Relaxed structures from a DFT study of interstitial O at the Σ5 (210)[001] symmetric tilt grain boundary in CsCl-type NiAl

They can include metastable forms and reference structures, such as a clean host or a free molecule. Learned potentials proposed many of the starting structures, and made any amorphous part.

A bicrystal and its third vector (Al88Ni88O), relaxed in r2SCAN:
177
Lattice="5.7275 6.4036 -0.0046 -5.7275 6.4036 -0.0046 -0.0001 -0.0206 28.9228" pbc="T T T"
Al -2.15 4.378 0.75
Al 0.714 4.378 0.745
Al 3.579 4.378 0.75
Al 0.716 10.782 0.745
Ni -3.581 6.157 1.614
Ni -0.719 6.157 1.613
Ni 2.146 6.155 1.61
Ni 5.012 6.157 1.613
Al 0.715 1.702 1.886
Al -2.15 8.106 1.886
Al 0.715 8.103 1.885
Al 3.578 8.103 1.885
Ni -0.721 3.594 2.64
Ni 2.146 3.595 2.637
Ni -0.714 9.997 2.636
Ni 2.146 9.995 2.635
Al -2.152 5.518 3.395
Al 0.712 5.517 3.388
Al 3.581 5.517 3.393
Al 0.717 11.922 3.391
Ni -0.718 1.097 3.924
Ni -3.581 7.502 3.918
Ni -0.717 7.5 3.92
Ni 2.146 7.496 3.92
Al -2.152 2.972 4.582
Al 0.713 2.974 4.576
Al -2.148 9.377 4.576
Al 0.717 9.376 4.578
Ni -3.581 4.872 5.279
Ni -0.721 4.868 5.271
Ni 2.146 4.87 5.26
Ni -0.714 11.271 5.266
Al -5.012 6.814 5.866
Al -2.15 6.814 5.87
Al 0.712 6.812 5.868
Al 3.58 6.812 5.868
Ni -0.719 2.314 6.484
Ni -3.581 8.724 6.476
Ni -0.715 8.718 6.479
Ni 2.146 8.713 6.483
Al -2.151 4.244 7.185
Al 0.712 4.251 7.172
Al 3.58 4.251 7.177
Al 0.716 10.648 7.18
Ni -3.581 6.185 7.811
Ni -0.72 6.19 7.809
Ni 2.146 6.195 7.794
Ni 5.012 6.19 7.809
Al 0.716 1.711 8.424
Al -2.151 8.115 8.424
Al 0.711 8.113 8.432
Al 3.581 8.113 8.432
Ni -0.714 3.643 9.103
Ni 2.146 3.647 9.084
Ni -0.721 10.046 9.098
Ni 2.146 10.032 9.111
Al -2.149 5.541 9.738
Al 0.715 5.557 9.728
Al 3.578 5.557 9.732
Al 0.714 11.945 9.734
Ni -3.581 7.44 10.328
Ni -0.701 1.07 10.366
Ni -0.734 7.474 10.361
Ni 2.146 7.481 10.365
Al -2.136 2.992 10.999
Al 0.724 2.998 10.978
Al -2.159 9.402 10.978
Al 0.702 9.395 10.995
Ni -3.581 4.876 11.698
Ni -0.717 4.893 11.68
Ni 2.146 4.917 11.68
Ni -0.718 11.296 11.676
Al -5.024 6.803 12.297
Al -2.138 6.803 12.301
Al 0.691 6.855 12.272
Al 3.601 6.854 12.273
Ni -3.581 8.63 12.725
Ni 2.146 8.782 12.842
Ni -0.683 2.363 12.865
Ni -0.752 8.766 12.86
Al 0.705 4.251 13.615
Al 3.587 4.251 13.62
Al -2.14 4.191 13.702
Al 0.705 10.595 13.697
Ni 2.146 6.32 14.032
Ni -3.581 6.106 14.113
Ni -0.699 6.107 14.113
Ni 4.991 6.107 14.113
O 2.146 3.688 14.729
Al -0.754 1.994 15.242
Al -0.682 8.397 15.237
Al 2.146 8.448 15.245
Al -3.582 8.314 15.292
Ni -5.049 6.615 16.084
Ni -2.114 6.616 16.089
Ni 0.755 6.58 16.071
Ni 3.537 6.58 16.071
Al 2.146 4.61 16.416
Al -3.581 4.681 16.37
Al -0.72 4.651 16.382
Al -0.715 11.055 16.377
Ni 0.729 9.164 17.148
Ni 0.65 2.708 17.216
Ni -2.165 2.76 17.153
Ni -2.086 9.112 17.216
Al -3.581 7.22 17.877
Al -0.682 7.205 17.885
Al 2.146 7.222 17.883
Al 4.974 7.205 17.885
Ni 0.72 5.218 18.405
Ni 3.572 5.218 18.41
Ni -2.144 5.251 18.411
Ni 0.709 11.655 18.406
Al 2.146 3.343 19.087
Al -0.738 3.366 19.109
Al -0.697 9.769 19.105
Al 2.146 9.783 19.089
Ni 0.695 1.456 19.757
Ni -2.13 7.859 19.757
Ni 0.731 7.868 19.768
Ni 3.561 7.868 19.768
Al -3.581 5.927 20.37
Al -0.71 5.92 20.374
Al 2.146 5.913 20.368
Al 5.002 5.92 20.374
Ni -2.154 4.026 21.007
Ni 0.715 4.012 20.993
Ni 3.577 4.011 20.998
Ni 0.719 10.43 21.002
Al -0.723 2.079 21.681
Al -3.581 8.478 21.662
Al -0.712 8.483 21.676
Al 2.146 8.486 21.682
Ni -5.015 6.544 22.297
Ni -2.148 6.544 22.301
Ni 0.717 6.539 22.308
Ni 3.575 6.539 22.308
Al -3.581 4.624 22.946
Al -0.716 4.621 22.943
Al 2.146 4.617 22.937
Al -0.719 11.025 22.939
Ni -2.148 2.681 23.604
Ni 0.715 2.677 23.59
Ni -2.15 9.08 23.59
Ni 0.713 9.084 23.6
Al -3.581 7.179 24.231
Al -0.718 7.179 24.237
Al 2.146 7.181 24.239
Al 5.01 7.179 24.237
Ni -2.149 5.268 24.883
Ni 0.715 5.268 24.877
Ni 3.577 5.268 24.881
Ni 0.713 11.672 24.879
Al -0.715 3.336 25.475
Al 2.146 3.335 25.468
Al -0.721 9.739 25.471
Al 2.146 9.741 25.473
Ni 0.717 1.445 26.182
Ni -2.152 7.848 26.182
Ni 0.713 7.852 26.184
Ni 3.58 7.852 26.184
Al -3.581 5.906 26.814
Al -0.717 5.907 26.813
Al 2.146 5.908 26.807
Al 5.009 5.907 26.813
Ni -2.148 3.981 27.314
Ni 0.716 3.981 27.308
Ni 3.577 3.981 27.313
Ni 0.713 10.384 27.31
Al -0.716 2.165 28.181
Al -3.581 8.569 28.173
Al -0.719 8.569 28.176
Al 2.146 8.569 28.176
Ni -5.014 6.66 28.575
Ni -2.149 6.66 28.579
Ni 0.715 6.66 28.58
Ni 3.577 6.66 28.58

A bicrystal and its third vector (Al22Ni22O), relaxed in r2SCAN:
45
Lattice="2.8638 0 0 0 6.4036 -0.0061 0.0001 -0.0273 29.255" pbc="T T T"
Al 0.715 4.406 0.753
Ni 2.147 6.186 1.614
Al 0.715 1.727 1.901
Ni 2.147 3.621 2.643
Al 0.715 5.546 3.393
Ni 2.147 1.119 3.938
Al 0.715 2.994 4.581
Ni 2.147 4.89 5.263
Al 0.715 0.425 5.882
Ni 2.147 2.335 6.488
Al 0.715 4.27 7.169
Ni 2.147 6.2 7.824
Al 0.715 1.713 8.435
Ni 2.147 3.646 9.068
Al 0.715 5.551 9.75
Ni 2.147 1.078 10.382
Al 0.715 3.012 10.957
Ni 2.147 4.866 11.73
Al 0.715 0.382 12.291
Ni 2.147 2.268 12.721
Al 0.715 4.386 13.791
Ni 2.147 6.35 14.187
O 2.147 3.315 14.41
Al 2.147 1.977 15.667
Ni 0.715 0.119 16.273
Al 2.147 4.654 16.861
Ni 0.715 2.725 17.526
Al 2.147 0.782 18.176
Ni 0.715 5.271 18.797
Al 2.147 3.364 19.452
Ni 0.715 1.458 20.066
Al 2.147 5.928 20.728
Ni 0.715 4.009 21.361
Al 2.147 2.07 22.005
Ni 0.715 0.137 22.66
Al 2.147 4.621 23.288
Ni 0.715 2.677 23.933
Al 2.147 0.781 24.584
Ni 0.715 5.274 25.224
Al 2.147 3.344 25.812
Ni 0.715 1.461 26.525
Al 2.147 5.922 27.15
Ni 0.715 3.998 27.648
Al 2.147 2.182 28.52
Ni 0.715 0.275 28.919
